Relaxed surfaces of Sc2Nb2C3Al (P63/mmc)

Miller indices refer to the conventional cell with roughly a = 3.2 Å, c = 24.7 Å. A slab's termination, or an adsorbate's site, needn't be the most stable one. Unless it was free, the lattice is the bulk crystal's, which may come from another functional.

A (0001) slab (2 Al, 6 C, 4 Nb and 4 Sc atoms), relaxed in PBEsol with the first 9 atoms held:
16
Lattice="3.191 0 0 -1.5955 2.7635 0 0 0 37.2938" pbc="T T F"
Nb 1.596 0.921 12.437
C 0 1.842 13.751
Sc 0 0 14.97
Al 1.596 0.921 17.421
Sc 0 0 19.873
C 0 1.842 21.092
Nb 1.596 0.921 22.406
C 0 0 23.633
Nb 0 1.842 24.859
Sc 0 0 7.492
C 1.596 0.921 8.647
Nb 0 1.842 10.002
C 0 0 11.217
C 1.596 0.921 26.176
Sc 0 0 27.394
Al 0 1.842 29.795

A (10-10) slab (8 Al, 24 C, 16 Nb and 16 Sc atoms), relaxed in PBEsol:
64
Lattice="3.191 0 0 0 24.845 0 0 0 30.5599" pbc="T T F"
Sc 1.596 16.131 8.527
Sc 1.596 21.136 8.527
Al 0 18.634 8.964
C 0 14.935 9.354
C 0 22.332 9.354
Nb 1.596 13.766 10.421
Nb 1.596 23.502 10.421
C 0 12.445 11.135
Al 1.596 18.634 11.137
C 0 24.823 11.135
Sc 0 16.246 11.225
Sc 0 21.021 11.225
C 1.596 14.991 12.115
C 1.596 22.277 12.115
Nb 1.596 1.091 12.17
Nb 1.596 11.332 12.17
C 0 2.475 12.882
C 0 9.947 12.882
Nb 0 13.737 13.072
Nb 0 23.53 13.072
Al 0 18.634 13.39
Sc 1.596 3.719 13.731
Sc 1.596 8.703 13.731
C 1.596 12.442 13.9
C 1.596 24.825 13.9
Sc 1.596 16.216 13.993
Sc 1.596 21.052 13.993
Nb 0 1.24 14.821
Al 0 6.211 14.832
Nb 0 11.183 14.821
C 0 14.995 14.918
C 0 22.272 14.918
C 1.596 2.573 15.642
C 1.596 9.85 15.642
Nb 1.596 13.662 15.739
Al 1.596 18.634 15.728
Nb 1.596 23.605 15.739
Sc 0 3.793 16.566
Sc 0 8.629 16.566
C 0 0.02 16.66
C 0 12.403 16.66
Sc 0 16.142 16.829
Sc 0 21.126 16.829
Al 1.596 6.211 17.17
Nb 1.596 1.315 17.488
Nb 1.596 11.108 17.488
C 1.596 14.898 17.677
C 1.596 22.37 17.677
C 0 2.568 18.445
C 0 9.854 18.445
Nb 0 13.514 18.39
Nb 0 23.754 18.39
Sc 1.596 3.824 19.335
Sc 1.596 8.599 19.335
C 1.596 0.022 19.425
Al 0 6.211 19.423
C 1.596 12.4 19.425
Nb 0 1.343 20.139
Nb 0 11.079 20.139
C 1.596 2.513 21.206
C 1.596 9.91 21.206
Al 1.596 6.211 21.596
Sc 0 3.709 22.033
Sc 0 8.714 22.033
